Relaxed structures from a DFT study of Ag on In's site in InAl7N8 (Cm)

They can include metastable forms and reference structures, such as a clean host or a free molecule. Learned potentials proposed many of the starting structures, and made any amorphous part.

A periodic cell (AgAl56In7N64, charge -1, atomic moments summing to 0.8 μB), relaxed in r2SCAN:
128
Lattice="-10.1702 -6.3149 -0.003 10.1702 -6.3149 0.003 0.0301 -6.3149 10.9582" pbc="T T T"
N -2.969 -9.485 0.006
Al -0.027 -9.52 0.038
N 1.927 -9.479 0.03
Al -5.148 -6.315 0.037
N -3.166 -6.315 0.03
In -0.01 -6.314 0.007
N 2.102 -6.315 0.01
Al 5.038 -6.314 0.037
N 6.966 -6.313 0.025
N 1.927 -3.151 0.029
N -2.97 -3.144 0.006
Al -0.024 -3.111 0.029
Al -2.535 -11.08 0.95
Al -7.615 -7.868 0.945
Al 7.626 -7.862 0.95
Al 2.552 -11.076 0.95
N -0.661 -8.023 1.01
Al -2.544 -7.905 0.954
Al 2.533 -7.899 0.955
N -5.72 -7.801 1.03
N 4.409 -7.78 1.02
N -5.721 -4.829 1.03
N 4.408 -4.849 1.021
Al -2.544 -4.724 0.953
Al 2.533 -4.73 0.955
N -0.661 -4.602 1.007
N -0.694 -10.938 1.061
N -0.697 -1.688 1.051
Al 0.003 -14.192 2.749
N -3.194 -11.074 2.768
Al 0.002 -11.057 2.751
Al 5.089 -11.065 2.764
N 1.919 -11.037 2.772
N -8.252 -7.906 2.766
Al -5.08 -7.879 2.761
N -3.165 -7.878 2.772
Al -0.014 -7.923 2.755
N 1.901 -7.915 2.767
Al 5.067 -7.872 2.76
N 6.978 -7.869 2.77
N -3.165 -4.751 2.772
Al 5.067 -4.755 2.76
Al -0.014 -4.705 2.752
N 1.901 -4.713 2.766
N -0.702 -9.485 3.527
N -5.779 -6.315 3.529
N 4.364 -6.314 3.528
N -0.703 -3.139 3.518
Al -2.494 -12.628 3.654
N -0.575 -12.627 3.688
Al 2.499 -12.629 3.655
Al -7.578 -9.465 3.651
N -5.657 -9.471 3.668
Al -2.59 -9.483 3.651
Al 2.593 -9.477 3.654
N 4.515 -9.472 3.671
Al 7.578 -9.461 3.652
Al -2.485 -6.315 3.658
N -0.566 -6.312 3.66
Al 2.477 -6.314 3.651
N -2.956 -12.63 5.489
Al -0.008 -12.63 5.524
N 1.945 -12.63 5.512
In -10.147 -9.468 5.472
N -8.037 -9.47 5.483
Al -5.092 -9.473 5.515
N -3.14 -9.473 5.506
In 0.026 -9.479 5.478
N 2.137 -9.475 5.487
Al 5.079 -9.471 5.518
N 7.032 -9.472 5.508
In -5.056 -6.316 5.486
N -2.945 -6.315 5.49
Al -0.009 -6.316 5.522
N 1.944 -6.315 5.503
In 5.103 -6.315 5.478
Al -2.521 -14.207 6.438
Al 2.562 -14.211 6.439
Al -2.521 -11.052 6.438
Al 7.657 -11.053 6.448
Al -7.609 -11.05 6.436
Al 2.564 -11.049 6.439
Al -2.512 -7.893 6.445
Al 2.563 -7.895 6.438
N -0.643 -14.096 6.499
N -0.644 -11.166 6.5
N -5.728 -10.936 6.49
N 4.441 -10.937 6.497
N -5.731 -8.008 6.494
N 4.444 -8.008 6.493
N -0.635 -7.793 6.486
N -0.636 -4.84 6.488
N -3.158 -14.234 8.243
Al -0.001 -14.199 8.245
N 1.916 -14.192 8.246
Al 5.086 -14.228 8.241
N -8.242 -11.068 8.233
Al -0.001 -11.065 8.243
N 1.916 -11.069 8.245
Al -5.076 -11.035 8.232
N -3.159 -11.028 8.243
Al 5.088 -11.033 8.242
N 6.994 -11.031 8.246
N -3.179 -7.916 8.242
N 1.93 -7.88 8.234
Al 5.095 -7.91 8.235
Al 0.007 -7.85 8.255
Al 0.005 -4.787 8.26
N -0.737 -6.323 8.936
N -0.701 -12.632 9.007
N -5.785 -9.476 9.001
N 4.388 -9.47 9.004
Al -2.476 -15.798 9.136
N -0.557 -15.793 9.144
Al 2.495 -15.797 9.136
Al -7.564 -12.632 9.139
N -5.62 -12.63 9.119
Al -2.596 -12.631 9.135
Al 2.596 -12.63 9.136
N 4.51 -12.63 9.141
Al 7.606 -12.632 9.145
Al -2.477 -9.463 9.134
N -0.559 -9.471 9.14
Al 2.497 -9.465 9.134
Ag -10.047 -12.632 10.948
In 5.12 -15.779 10.958
N -7.864 -12.629 10.951
In 5.123 -9.481 10.958

A periodic cell (AgAl56In7N64, charge +1, atomic moments summing to 2.3 μB), relaxed in r2SCAN:
128
Lattice="-10.1702 -6.3149 -0.003 10.1702 -6.3149 0.003 0.0301 -6.3149 10.9582" pbc="T T T"
In -5.078 -9.468 -0.001
N -2.961 -9.477 0.011
Al -0.002 -9.465 0.013
N 1.932 -9.471 0.027
N -8.031 -6.314 0.014
Al -5.097 -6.315 0.036
N -3.149 -6.315 0.029
In 0.005 -6.316 0
N 2.119 -6.315 0.01
Al 5.044 -6.315 0.036
N 7.007 -6.315 0.024
In -5.078 -3.163 -0.001
N -2.96 -3.153 0.012
Al -0.003 -3.165 0.013
N 1.932 -3.158 0.027
Al -2.565 -11.063 0.952
Al 2.537 -11.029 0.975
N -0.663 -10.927 1.029
N -0.653 -8.021 1.011
Al -7.633 -7.915 0.972
Al -2.533 -7.896 0.959
Al 2.551 -7.888 0.962
Al 7.605 -7.881 0.956
N -5.756 -7.774 1.012
N 4.43 -7.784 1.017
N -5.756 -4.857 1.011
N 4.43 -4.845 1.018
Al -2.533 -4.735 0.959
Al 2.551 -4.742 0.962
N -0.653 -4.611 1.01
N -0.664 -1.703 1.029
Al 0.013 -14.204 2.782
N -3.177 -11.073 2.761
Al 0.013 -11.054 2.782
Al 5.076 -11.071 2.762
N 1.913 -11.034 2.774
N -8.258 -7.911 2.771
Al -5.094 -7.874 2.759
N -3.179 -7.877 2.761
Al -0.005 -7.912 2.753
N 1.908 -7.913 2.766
Al 5.074 -7.876 2.762
N 6.994 -7.871 2.765
N -3.18 -4.753 2.761
Al 5.074 -4.754 2.762
Al -0.004 -4.718 2.753
N 1.908 -4.717 2.767
N -0.709 -9.483 3.509
N -5.788 -6.315 3.527
N 4.378 -6.315 3.527
N -0.71 -3.147 3.509
Al -2.603 -9.473 3.649
Al -2.492 -6.315 3.65
Al -2.494 -12.629 3.659
N -0.569 -12.629 3.675
Al 2.502 -12.63 3.664
Al -7.571 -9.478 3.658
N -5.653 -9.471 3.665
Al 2.599 -9.466 3.661
N 4.517 -9.473 3.668
Al 7.566 -9.471 3.652
N -0.57 -6.315 3.662
Al 2.49 -6.315 3.655
In -5.061 -12.63 5.478
N -2.95 -12.63 5.486
Al -0.004 -12.63 5.528
N 1.946 -12.63 5.509
N -8.044 -9.474 5.484
Al -5.089 -9.474 5.517
N -3.136 -9.471 5.503
In 0.017 -9.474 5.477
N 2.127 -9.471 5.487
Al 5.081 -9.47 5.52
N 7.034 -9.473 5.506
In -5.061 -6.315 5.481
N -2.949 -6.315 5.482
Al -0.006 -6.315 5.516
N 1.942 -6.315 5.507
In 0.017 -3.157 5.477
Al -2.524 -14.207 6.435
Al 2.565 -14.211 6.436
Al -2.524 -11.052 6.435
Al 7.643 -11.054 6.437
Al -7.602 -11.05 6.428
Al 2.565 -11.048 6.436
Al -2.526 -7.891 6.433
Al 2.568 -7.895 6.431
N -0.644 -14.098 6.497
N -0.644 -11.162 6.497
N -5.727 -10.939 6.496
N 4.443 -10.935 6.495
N -5.727 -8.009 6.492
N 4.443 -8.005 6.499
N -0.643 -7.777 6.505
N -0.644 -4.854 6.507
Al 0.03 -17.353 8.241
N -3.161 -14.224 8.245
Al 0.013 -14.183 8.235
N 1.927 -14.193 8.246
N -8.241 -11.065 8.242
Al 0.012 -11.075 8.235
N 1.927 -11.067 8.246
Al -5.075 -11.033 8.236
N -3.161 -11.036 8.245
Al 5.091 -11.031 8.236
N 7.009 -11.031 8.246
Al -5.079 -7.913 8.233
N -3.161 -7.913 8.243
Al 0.029 -7.905 8.24
N 1.929 -7.879 8.245
Al 5.095 -7.912 8.239
N -0.691 -12.63 9.005
N -5.771 -9.473 9.005
N 4.398 -9.471 9.008
N -0.707 -6.314 8.964
Al -2.48 -15.783 9.133
N -0.555 -15.782 9.143
Al 2.516 -15.783 9.132
Al -7.568 -12.63 9.11
Al -2.579 -12.63 9.134
Al 2.609 -12.63 9.135
N 4.532 -12.629 9.143
Al 7.553 -12.63 9.135
Al -2.48 -9.476 9.133
N -0.555 -9.476 9.143
Al 2.515 -9.477 9.132
N -5.65 -12.63 9.152
Ag 0.039 -6.316 10.936

A periodic cell (AgAl28In3N32, charge +2), relaxed in HSE06:
64
Lattice="-5.0701 6.3149 5.4776 5.0701 6.3149 -5.4776 -5.1002 6.3149 -5.4806" pbc="T T T"
Al -0.001 11.067 -8.114
N -0.723 9.49 -7.428
Al -2.614 9.486 -7.301
Al -2.527 12.631 -7.276
Al -2.614 15.776 -7.301
N -0.598 12.631 -7.24
Al -5.079 9.466 -5.473
In -0.005 9.458 -5.467
In -5.086 12.631 -5.46
N -2.987 12.631 -5.45
Al -5.079 15.796 -5.473
Al -0.044 6.316 -5.447
N 1.936 6.316 -5.446
N 2.117 9.443 -5.447
N -3.163 9.474 -5.445
Al -0.02 12.631 -5.403
N -3.163 15.787 -5.445
N -0.713 7.768 -4.47
Al -2.591 7.929 -4.492
Al 2.499 7.875 -4.486
N -5.74 10.903 -4.46
Al -2.544 11.06 -4.511
N -0.661 11.15 -4.453
Al -2.544 14.201 -4.511
N -5.74 14.359 -4.46
N -5.734 7.946 -4.396
N -5.734 17.315 -4.396
N -3.177 4.718 -2.684
Al -0.039 4.768 -2.71
N 1.884 4.763 -2.7
N -3.177 7.914 -2.684
Al -0.039 7.863 -2.71
N 1.884 7.869 -2.7
Al -5.098 11.022 -2.711
N -3.172 11.044 -2.696
Al 0.033 11.024 -2.737
Al -5.098 14.239 -2.711
N -3.172 14.217 -2.696
Al -5.071 7.879 -2.636
N -5.793 9.457 -1.951
N -0.63 12.631 -2.004
N -0.714 6.316 -1.926
Al -7.611 12.631 -1.887
Al -2.494 3.146 -1.807
N -0.573 3.153 -1.807
Al -2.59 6.316 -1.796
Al -2.494 9.486 -1.807
N -0.574 9.479 -1.807
N -5.688 12.631 -1.811
Al -2.613 12.631 -1.822
Ag -0.102 12.63 -0.054
In -5.075 9.488 0.01
N -2.953 9.504 0.031
N -8.159 12.631 -0.032
N -3.136 6.316 0.051
Al -2.524 4.721 0.956
N -5.731 7.797 1.024
Al -2.524 7.91 0.956
Al -7.662 11.017 0.986
Al -2.571 11.071 0.991
N -5.783 11.178 1.008
Al -5.037 7.923 2.74
N -3.147 4.736 2.759
N -3.147 7.897 2.759

A periodic cell (AgAl28In3N32, charge +1, net moment 3 μB), relaxed in HSE06:
64
Lattice="-5.0701 6.3149 5.4776 5.0701 6.3149 -5.4776 -5.1002 6.3149 -5.4806" pbc="T T T"
Al -0.012 11.053 -8.177
N -0.728 9.486 -7.445
Al -2.615 9.482 -7.313
Al -2.52 12.63 -7.302
N -0.593 12.63 -7.282
Al -2.615 15.777 -7.313
N -2.954 6.315 -5.467
N 1.903 6.315 -5.453
Al -5.091 9.484 -5.476
N -3.158 9.481 -5.457
In -0.011 9.477 -5.486
N 2.099 9.463 -5.468
In -5.088 12.63 -5.483
N -2.982 12.63 -5.471
Al -5.091 15.775 -5.476
N -3.158 15.778 -5.457
Al -0.053 6.315 -5.448
Al -0.026 12.63 -5.425
N -0.683 7.789 -4.477
Al -2.561 7.921 -4.509
Al 2.508 7.882 -4.53
N -5.756 8.025 -4.459
N -5.749 10.928 -4.476
Al -2.546 11.061 -4.519
Al -2.546 14.198 -4.519
N -5.749 14.332 -4.476
N -5.756 17.235 -4.459
N -0.664 11.163 -4.448
N -3.182 4.717 -2.707
Al -0.023 4.762 -2.73
N 1.897 4.758 -2.721
Al -5.082 7.891 -2.7
N -3.182 7.913 -2.707
Al -0.023 7.867 -2.73
N 1.897 7.871 -2.721
Al -5.106 11.025 -2.728
N -3.189 11.035 -2.711
Al 0.006 11.035 -2.716
Al -5.106 14.235 -2.728
N -3.189 14.224 -2.711
N -0.714 6.315 -1.954
N -5.798 9.459 -1.967
N -0.731 12.63 -1.987
Al -7.595 12.63 -1.858
Al -2.502 3.153 -1.821
N -0.579 3.165 -1.82
Al -2.599 6.315 -1.821
Al -2.502 9.477 -1.821
N -0.579 9.464 -1.819
N -5.677 12.63 -1.824
Al -2.649 12.63 -1.819
N -3.145 6.315 0.031
In -5.081 9.467 -0.009
N -2.971 9.481 0.01
Ag -10.153 12.63 -0.015
Al -2.531 4.729 0.949
Al -2.531 7.901 0.949
Al -2.563 11.063 0.948
N -5.734 7.782 1.029
Al -7.631 11.023 0.968
N -5.753 11.156 1
N -3.164 4.747 2.763
Al -5.064 7.909 2.761
N -3.164 7.882 2.763

A periodic cell (AgAl28In3N32, net moment 2 μB), relaxed in HSE06:
64
Lattice="-5.0701 6.3149 5.4776 5.0701 6.3149 -5.4776 -5.1002 6.3149 -5.4806" pbc="T T T"
Al -0.015 11.048 -8.175
N -0.733 9.476 -7.437
Al -2.622 9.474 -7.31
Al -2.517 12.63 -7.298
N -0.595 12.63 -7.28
Al -2.622 15.786 -7.31
N -2.954 6.315 -5.45
N 1.916 6.315 -5.46
Al -5.103 9.462 -5.464
N -3.166 9.47 -5.454
In 0.002 9.459 -5.488
N 2.113 9.459 -5.466
In -5.087 12.63 -5.476
N -2.983 12.63 -5.468
Al -5.103 15.798 -5.464
N -3.166 15.79 -5.454
Al -0.04 6.315 -5.442
Al -0.036 12.629 -5.431
N -0.68 7.782 -4.468
Al -2.564 7.909 -4.504
Al 2.538 7.876 -4.526
N -5.753 10.928 -4.475
Al -2.545 11.053 -4.523
N -0.665 11.141 -4.489
Al -2.545 14.207 -4.522
N -5.753 14.331 -4.475
N -5.739 8.011 -4.428
N -5.74 17.248 -4.428
N -3.179 4.718 -2.694
Al -0.02 4.756 -2.724
N 1.9 4.758 -2.717
Al -5.085 7.897 -2.696
N -3.178 7.911 -2.695
Al -0.02 7.874 -2.723
N 1.901 7.872 -2.717
Al -5.111 11.03 -2.726
N -3.197 11.028 -2.717
Al -0.024 11.076 -2.732
Al -5.111 14.229 -2.726
N -3.197 14.231 -2.716
N -0.743 12.629 -2.054
N -5.803 9.469 -1.959
N -0.708 6.315 -1.948
Al -2.497 3.148 -1.822
N -0.578 3.157 -1.822
Al -2.594 6.315 -1.813
Al -2.497 9.481 -1.822
N -0.578 9.473 -1.822
Al -7.617 12.63 -1.84
N -5.688 12.63 -1.815
Al -2.596 12.629 -1.843
Ag -0.011 12.63 -0.068
N -3.148 6.315 0.034
In -5.067 9.486 -0.01
N -2.957 9.486 0.011
Al -2.535 4.728 0.956
N -5.735 7.803 0.989
Al -2.534 7.902 0.956
Al -7.635 11.036 0.974
Al -2.532 11.068 0.951
N -5.751 11.162 1.009
Al -5.094 7.868 2.746
N -3.174 4.749 2.762
N -3.174 7.881 2.761

A periodic cell (AgAl28In3N32, charge -2), relaxed in HSE06:
64
Lattice="-5.0701 6.3149 5.4776 5.0701 6.3149 -5.4776 -5.1002 6.3149 -5.4806" pbc="T T T"
Al -0.046 11.043 -8.231
N -0.734 9.466 -7.422
Al -2.622 9.471 -7.305
Al -2.512 12.63 -7.301
N -0.596 12.629 -7.277
Al -2.622 15.788 -7.305
N -2.76 6.315 -5.479
N 1.858 6.315 -5.452
N -3.166 9.475 -5.451
In 0.004 9.466 -5.483
N 2.1 9.473 -5.48
In -5.08 12.63 -5.485
N -2.975 12.63 -5.464
N -3.166 15.785 -5.45
Al -0.116 6.315 -5.437
Al -5.132 9.421 -5.433
Al -0.04 12.63 -5.43
Al -5.132 15.839 -5.433
Al -2.558 7.876 -4.533
Al 2.561 7.872 -4.538
N -5.749 10.948 -4.486
Al -2.54 11.047 -4.517
N -0.661 11.146 -4.475
Al -2.54 14.213 -4.517
N -5.75 14.311 -4.486
N -0.66 7.812 -4.441
N -5.794 8.055 -4.424
N -5.794 17.205 -4.424
Al -5.117 7.902 -2.753
N -3.189 4.72 -2.708
Al -0.014 4.747 -2.713
N 1.896 4.759 -2.7
N -3.189 7.909 -2.709
Al -0.014 7.883 -2.714
N 1.895 7.871 -2.7
Al -5.11 11.027 -2.736
N -3.201 11.019 -2.72
Al -0.034 11.097 -2.691
Al -5.11 14.232 -2.737
N -3.201 14.241 -2.72
N -0.793 12.63 -2.06
N -0.718 6.315 -1.951
N -5.804 9.478 -1.944
N -5.656 12.63 -1.856
Al -2.504 3.158 -1.829
N -0.585 3.16 -1.815
Al -2.612 6.315 -1.831
Al -2.504 9.471 -1.829
N -0.586 9.47 -1.815
Al -7.597 12.629 -1.819
Al -2.608 12.63 -1.813
Ag -10.032 12.63 -0.064
N -3.151 6.315 0.027
In -5.066 9.478 -0.005
N -2.97 9.471 -0.003
Al -7.628 11.068 0.945
Al -2.509 11.073 0.939
Al -2.528 4.725 0.953
N -5.73 7.799 1.003
Al -2.528 7.905 0.952
N -5.73 11.132 1.037
N -3.172 4.749 2.754
Al -5.104 7.847 2.787
N -3.171 7.88 2.754

A periodic cell (AgAl28In3N32, charge -1, net moment 1 μB), relaxed in HSE06:
64
Lattice="-5.0701 6.3149 5.4776 5.0701 6.3149 -5.4776 -5.1002 6.3149 -5.4806" pbc="T T T"
Al -0.031 11.054 -8.201
N -0.733 9.477 -7.438
Al -2.624 9.47 -7.31
Al -2.517 12.63 -7.296
N -0.596 12.63 -7.269
Al -2.624 15.79 -7.31
Al -0.104 6.315 -5.45
N 1.86 6.315 -5.46
Al -5.115 9.425 -5.455
N -3.165 9.47 -5.453
In 0.004 9.469 -5.489
N 2.107 9.463 -5.478
In -5.088 12.63 -5.48
N -2.982 12.63 -5.463
Al -5.115 15.835 -5.455
N -3.165 15.79 -5.453
Al -0.033 12.63 -5.425
N -0.657 7.806 -4.452
Al -2.548 7.873 -4.536
Al 2.522 7.863 -4.533
N -5.748 10.921 -4.486
Al -2.542 11.048 -4.518
N -0.662 11.146 -4.476
Al -2.542 14.212 -4.518
N -5.748 14.339 -4.487
N -5.793 8.004 -4.427
N -5.794 17.256 -4.427
N -3.183 4.722 -2.712
Al -0.016 4.748 -2.716
N 1.895 4.76 -2.702
Al -5.101 7.891 -2.724
N -3.183 7.908 -2.712
Al -0.016 7.881 -2.716
N 1.895 7.87 -2.702
Al -5.104 11.026 -2.736
N -3.196 11.022 -2.718
Al -0.026 11.095 -2.706
Al -5.104 14.234 -2.736
N -3.196 14.238 -2.718
N -0.714 6.315 -1.95
N -5.802 9.468 -1.96
N -0.764 12.63 -2.029
N -5.66 12.63 -1.86
Al -2.501 3.156 -1.831
N -0.582 3.154 -1.817
Al -2.604 6.315 -1.828
Al -2.5 9.473 -1.831
N -0.582 9.476 -1.817
Al -7.596 12.63 -1.828
Al -2.598 12.63 -1.821
N -3.143 6.315 0.029
In -5.067 9.476 -0.011
N -2.963 9.482 0
Ag -10.083 12.63 -0.012
N -7.889 12.63 -0.011
Al -7.618 11.072 0.942
Al -2.548 11.081 0.945
Al -2.531 4.722 0.95
N -5.732 7.798 1.002
Al -2.531 7.908 0.951
N -5.727 11.139 1.026
N -3.169 4.748 2.75
N -3.169 7.882 2.75
Al -5.096 7.849 2.772

A periodic cell (AgAl28In3N32, charge +4), relaxed in HSE06:
64
Lattice="-5.0701 6.3149 5.4776 5.0701 6.3149 -5.4776 -5.1002 6.3149 -5.4806" pbc="T T T"
Al -0.061 11.089 -8.227
N -0.749 9.526 -7.452
Al 2.539 9.45 -7.281
Al -2.603 9.523 -7.295
Al -2.537 12.63 -7.309
N -0.621 12.63 -7.279
Al -2.603 15.737 -7.295
N -3.174 9.491 -5.456
In -0.044 9.489 -5.522
N 2.041 9.468 -5.484
In -5.072 12.63 -5.504
N -2.974 12.63 -5.476
N -3.174 15.769 -5.456
Al -0.1 6.315 -5.364
N 1.89 6.315 -5.43
Al -0.033 12.63 -5.435
N -0.731 7.799 -4.474
Al 2.476 7.961 -4.478
N -5.816 8.052 -4.474
N -5.765 10.945 -4.516
Al -2.556 11.094 -4.513
Al -2.557 14.166 -4.513
N -5.765 14.315 -4.516
N -5.816 17.208 -4.474
Al -2.541 8.107 -4.395
N -0.67 11.182 -4.398
Al 0.144 10.78 -2.841
Al -5.135 10.911 -2.802
Al -5.135 14.35 -2.802
N -3.218 4.712 -2.701
Al -0.051 4.796 -2.707
N 1.846 4.751 -2.702
Al -0.051 7.835 -2.707
Al -5.131 7.856 -2.749
N -3.218 7.919 -2.701
N 1.846 7.88 -2.702
N -3.225 11.019 -2.725
N -3.225 14.242 -2.725
Al -7.421 12.63 -2.158
N -5.819 9.42 -1.974
N -0.761 6.315 -1.945
N -0.603 3.17 -1.819
Al -2.636 6.315 -1.821
Al -2.531 9.495 -1.803
N -0.602 9.461 -1.819
N -5.53 12.63 -1.824
Al -3.317 12.63 -1.825
N -9.169 12.63 -0.698
Ag -0.815 12.63 -0.167
N -8.14 12.63 -0.127
Al -0.029 3.148 0.021
N -3.169 6.315 0.023
In -5.114 9.457 -0.044
N -3.029 9.478 -0.007
Al -0.029 9.482 0.021
Al -2.522 4.723 0.858
Al -2.522 7.908 0.858
Al -2.594 10.985 1
N -5.801 11.146 1.004
N -5.74 7.763 1.08
Al -7.612 10.838 1.083
Al -4.926 8.166 2.637
N -3.102 4.73 2.72
N -3.102 7.9 2.72

A periodic cell (AgAl28In3N32, charge +3, net moment 1 μB), relaxed in HSE06:
64
Lattice="-5.0701 6.3149 5.4776 5.0701 6.3149 -5.4776 -5.1002 6.3149 -5.4806" pbc="T T T"
Al -0.049 11.089 -8.241
N -0.743 9.533 -7.444
Al -2.598 9.528 -7.291
Al -2.529 12.63 -7.308
N -0.612 12.63 -7.278
Al -2.598 15.732 -7.291
Al -5.12 9.461 -5.457
N -3.166 9.496 -5.457
In -0.047 9.491 -5.504
N 2.046 9.481 -5.492
In -5.06 12.63 -5.506
N -2.959 12.63 -5.469
Al -5.12 15.799 -5.456
N -3.166 15.765 -5.457
Al -0.093 6.315 -5.356
N 1.898 6.315 -5.425
Al -0.031 12.63 -5.428
N -0.732 7.797 -4.476
N -5.805 8.05 -4.484
Al -2.589 7.996 -4.481
Al 2.493 7.978 -4.478
N -5.756 10.948 -4.518
Al -2.552 11.079 -4.504
Al -2.552 14.181 -4.504
N -5.756 14.312 -4.518
N -5.805 17.21 -4.484
N -0.66 11.188 -4.374
Al -5.119 7.856 -2.763
Al 0.161 10.803 -2.805
Al -5.151 10.916 -2.795
Al -5.151 14.344 -2.795
N -3.208 4.718 -2.724
Al -0.058 4.788 -2.718
N 1.848 4.754 -2.705
Al -0.058 7.842 -2.718
N -3.208 7.912 -2.724
N 1.848 7.877 -2.705
N -3.234 11.019 -2.721
N -3.234 14.241 -2.721
N -5.813 9.413 -1.967
Al -7.476 12.63 -2.024
N -0.752 6.315 -1.948
Al -2.533 3.151 -1.823
N -0.599 3.169 -1.817
Al -2.633 6.315 -1.835
Al -2.533 9.48 -1.823
N -0.599 9.462 -1.817
N -5.531 12.63 -1.814
Al -3.337 12.63 -1.825
N -9.238 12.629 -0.746
Ag -0.889 12.63 -0.212
N -8.149 12.63 -0.067
N -3.166 6.315 0.015
In -5.117 9.455 -0.026
N -3.025 9.464 -0.014
Al -2.513 4.733 0.869
Al -2.513 7.898 0.869
Al -7.659 10.949 0.996
Al -2.578 10.967 0.999
N -5.802 11.149 1.001
N -5.73 7.758 1.104
N -3.079 4.724 2.721
N -3.079 7.907 2.721
Al -4.909 8.143 2.673

A periodic cell (AgAl28In3N32, charge +4), relaxed in DD-RSH-CAM:
64
Lattice="-5.0701 6.3149 5.4776 5.0701 6.3149 -5.4776 -5.1002 6.3149 -5.4806" pbc="T T T"
Al -0.066 11.09 -8.233
N -0.752 9.527 -7.451
Al 2.538 9.44 -7.27
Al -2.602 9.532 -7.297
Al -2.53 12.63 -7.304
N -0.616 12.63 -7.274
Al -2.602 15.728 -7.297
N -3.175 9.499 -5.454
In -0.043 9.485 -5.526
N 2.043 9.46 -5.48
In -5.08 12.63 -5.5
N -2.977 12.63 -5.474
N -3.175 15.762 -5.454
Al -0.112 6.315 -5.362
N 1.848 6.315 -5.426
Al -0.035 12.63 -5.432
N -0.739 7.8 -4.469
Al 2.489 7.946 -4.483
N -5.813 8.048 -4.47
N -5.77 10.946 -4.512
Al -2.557 11.102 -4.51
Al -2.557 14.158 -4.51
N -5.77 14.315 -4.512
N -5.813 17.212 -4.47
Al -2.53 8.157 -4.36
N -0.672 11.181 -4.398
Al -5.136 7.856 -2.756
Al 0.141 10.762 -2.848
Al -5.134 10.9 -2.804
Al -5.135 14.361 -2.804
N -3.22 4.706 -2.685
Al -0.048 4.797 -2.708
N 1.847 4.758 -2.705
Al -0.048 7.833 -2.708
N -3.22 7.924 -2.685
N 1.847 7.873 -2.705
N -3.23 11.023 -2.723
N -3.23 14.237 -2.723
Al -7.405 12.63 -2.229
N -5.822 9.418 -1.973
N -0.755 6.315 -1.947
N -0.605 3.174 -1.815
Al -2.629 6.315 -1.824
Al -2.532 9.506 -1.793
N -0.605 9.456 -1.815
N -5.545 12.63 -1.838
Al -3.334 12.63 -1.816
N -9.104 12.63 -0.706
Ag -0.806 12.63 -0.212
N -8.121 12.63 -0.13
Al -0.037 3.142 0.032
N -3.167 6.315 0.022
In -5.113 9.46 -0.049
N -3.027 9.485 -0.002
Al -0.037 9.488 0.032
Al -2.523 4.713 0.851
Al -2.523 7.917 0.852
Al -2.582 10.999 0.995
N -5.809 11.145 1.008
N -5.742 7.765 1.079
Al -7.6 10.788 1.118
Al -4.929 8.183 2.629
N -3.107 4.725 2.715
N -3.107 7.905 2.715

A periodic cell (AgAl28In3N32, charge +2), relaxed in DD-RSH-CAM:
64
Lattice="-5.0701 6.3149 5.4776 5.0701 6.3149 -5.4776 -5.1002 6.3149 -5.4806" pbc="T T T"
Al 0.003 11.067 -8.108
N -0.723 9.491 -7.432
Al -2.612 9.485 -7.304
Al -2.525 12.631 -7.276
Al -2.612 15.777 -7.305
N -0.596 12.631 -7.239
Al -5.075 9.473 -5.476
In -0.008 9.459 -5.468
In -5.087 12.631 -5.459
N -2.986 12.631 -5.453
Al -5.076 15.789 -5.476
Al -0.048 6.315 -5.446
N 1.938 6.316 -5.448
N 2.116 9.441 -5.446
N -3.162 9.474 -5.446
Al -0.022 12.631 -5.399
N -3.162 15.787 -5.446
N -0.713 7.766 -4.468
Al -2.586 7.938 -4.485
Al 2.496 7.876 -4.487
N -5.742 10.9 -4.46
Al -2.542 11.065 -4.511
N -0.662 11.15 -4.454
Al -2.542 14.197 -4.51
N -5.742 14.362 -4.46
N -5.734 7.957 -4.386
N -5.735 17.305 -4.386
N -3.176 4.717 -2.681
Al -0.039 4.77 -2.709
N 1.884 4.762 -2.701
N -3.176 7.915 -2.681
Al -0.038 7.862 -2.71
N 1.884 7.869 -2.701
Al -5.1 11.02 -2.712
N -3.175 11.044 -2.697
Al 0.03 11.027 -2.74
Al -5.1 14.242 -2.712
N -3.175 14.217 -2.697
Al -5.067 7.879 -2.63
N -5.793 9.455 -1.955
N -0.63 12.631 -2.018
N -0.712 6.316 -1.927
Al -7.616 12.631 -1.894
Al -2.493 3.142 -1.803
N -0.573 3.151 -1.808
Al -2.586 6.316 -1.796
Al -2.493 9.49 -1.803
N -0.573 9.48 -1.808
N -5.694 12.631 -1.811
Al -2.613 12.631 -1.826
Ag -0.11 12.63 -0.056
In -5.078 9.488 0.009
N -2.954 9.505 0.032
N -8.149 12.631 -0.026
N -3.134 6.316 0.051
Al -2.523 4.718 0.955
N -5.732 7.797 1.023
Al -2.523 7.914 0.955
Al -7.657 11.008 0.993
Al -2.574 11.071 0.99
N -5.783 11.18 1.01
Al -5.039 7.92 2.737
N -3.15 4.735 2.757
N -3.149 7.897 2.757
